Relaxed surfaces of ZrCaTa2N4O2 (P1)

Miller indices refer to the conventional cell with roughly a = 5.7 Å, b = 5.7 Å, c = 5.7 Å, alpha = 57.9°, beta = 57.9°, gamma = 57.9°. A slab's termination, or an adsorbate's site, needn't be the most stable one. Unless it was free, the lattice is the bulk crystal's, which may come from another functional.

A (112) slab (4 Ca, 16 N, 8 O, 8 Ta and 4 Zr atoms), relaxed in r2SCAN with the first 16 atoms held:
40
Lattice="5.4433 0 0 0.0227 7.9497 0 0 0 26.2115" pbc="T T F"
N 0.606 1.501 11.346
N 4.98 5.436 11.267
Ta 5.317 7.329 11.398
Ta 5.328 3.325 11.626
Ca 2.612 5.256 11.686
Zr 2.574 1.105 11.926
N 3.593 2.948 12.421
O 1.601 7.161 12.499
O 4.193 7.761 13
N 0.913 3.86 13.212
N 2.221 1.311 14.118
Ta 2.558 3.204 14.249
N 3.313 5.326 14.197
Ca 5.296 1.131 14.537
Ta 2.592 7.15 14.477
Zr 5.281 4.93 14.777
N 0.838 3.933 7.668
N 2.565 1.51 8.248
N 3.321 5.649 8.349
Ta 2.442 3.58 8.516
Ca 5.393 1.588 8.774
Ta 2.598 7.522 8.833
Zr 5.255 5.162 9.006
N 0.805 7.162 9.419
O 4.366 3.36 9.67
O 1.578 3.874 10.191
N 3.592 7.872 10.417
O 4.319 2.99 15.326
N 0.852 6.747 15.259
O 1.496 3.681 15.804
N 3.619 7.709 16.04
N 0.523 1.232 17.11
N 4.99 5.017 17.109
Ta 4.971 2.938 17.169
Ta 5.263 7.052 17.288
Ca 2.497 5 17.428
Zr 2.559 0.677 17.635
N 3.358 2.608 18.003
O 1.497 6.891 18.197
O 4.061 7.497 18.63

A (001) slab (3 Ca, 12 N, 6 O, 6 Ta and 3 Zr atoms), relaxed in r2SCAN with the first 12 atoms held:
30
Lattice="5.4433 0 0 -2.6842 5.0141 0 0 0 28.2265" pbc="T T F"
O 4.389 0.807 11.677
N 3.417 3.346 12.03
Zr -0.058 2.691 12.282
O 1.539 1.017 12.43
Ta 2.696 4.688 13.297
N 0.96 3.926 13.737
N -0.411 1.614 14.202
Ca 2.664 1.228 14.445
N -1.719 4.226 14.906
Ta -0.075 3.097 15.386
O 1.653 2.333 16.197
N 0.681 4.872 16.55
O 0.341 4.117 7.315
Zr 2.493 0.933 7.95
N 0.498 1.253 7.928
Ta -0.077 2.879 8.738
N 3.49 2.477 9.089
N 2.371 0.045 9.761
Ca 2.714 4.693 9.891
N 0.991 2.663 10.408
Ta 2.65 1.612 10.919
Zr 2.589 4.171 16.749
O -1.176 2.546 16.99
Ta 2.776 1.205 17.947
N 1.04 0.275 18.272
N 2.178 3.094 18.706
Ca -0.205 2.982 19.119
N 3.834 0.816 19.455
Ta 2.731 4.6 19.717
O -1.433 3.999 20.854

A (011) slab (3 Ca, 12 N, 6 O, 6 Ta and 3 Zr atoms), relaxed in r2SCAN with the first 10 atoms held:
30
Lattice="5.4995 0 0 -0.0181 5.7231 0 0 0 25.2738" pbc="T T F"
N 0.752 0.244 11.436
O 2.318 2.907 11.43
Ca 0.068 3.381 11.597
Zr 2.842 0.778 11.745
N 3.856 4.932 12.818
N 4.298 1.897 13.011
Ta 0.015 0.439 13.341
Ta 2.842 3.424 13.516
O 1.705 1.472 13.642
N 1.07 4.247 13.844
N 3.471 2.805 7.572
O 5.016 5.494 7.595
Ca 2.882 0.44 7.742
Zr 5.29 3.514 8.006
N 1.027 1.917 8.885
N 1.555 4.636 9.059
Ta 2.641 3.094 9.333
Ta 0.078 0.382 9.55
O 4.434 4.029 9.774
N 3.783 1.101 9.937
O 5.102 0.325 15.388
N 3.582 3.431 15.353
Ca 2.8 0.584 15.492
Zr 0.269 3.771 15.803
N 1.334 2.164 16.701
N 1.551 4.91 17.051
Ta 0.05 0.746 17.212
Ta 2.993 3.412 17.166
O 4.444 4.679 17.543
N 4.073 1.816 17.733

A (211) slab (4 Ca, 16 N, 8 O, 8 Ta and 4 Zr atoms), relaxed in r2SCAN with the first 16 atoms held:
40
Lattice="5.4995 0 0 0.0647 7.8525 0 0 0 26.2623" pbc="T T F"
Zr 2.842 6.169 11.41
Ca 2.795 2.08 11.66
Ta 0.069 3.998 11.728
Ta 5.515 7.742 11.842
N 0.752 5.829 11.925
O 5.044 1.885 12.123
N 3.874 7.149 13.039
N 1.524 3.405 13.223
O 4.431 4.01 13.684
N 1.023 0.281 13.783
Zr 0.069 2.076 14.266
Ca 0.086 5.84 14.516
Ta 2.861 7.757 14.585
Ta 2.742 3.649 14.698
N 3.478 1.736 14.781
O 2.336 5.644 14.979
N 1.446 3.789 7.546
O 4.355 4.351 8.014
N 0.877 0.619 8.132
Zr 0.055 2.606 8.424
Ca 0.114 6.1 8.573
Ta 2.696 3.977 8.881
Ta 2.46 0.349 9.068
N 3.405 2.036 9.057
O 2.343 6.097 9.198
N 1.016 3.37 10.177
N 4.354 7.453 10.37
O 1.666 0.335 10.854
N 3.756 4.378 11.028
N 1.06 3.123 15.896
N 4.379 7.173 16.053
O 1.747 7.754 16.623
N 3.736 3.97 16.791
Zr 2.768 5.969 17.22
Ca 2.941 1.587 17.368
Ta 5.497 3.621 17.382
Ta 5.359 7.359 17.642
N 0.739 5.431 17.816
O 5.298 1.704 18.018
N 3.79 7.025 18.629
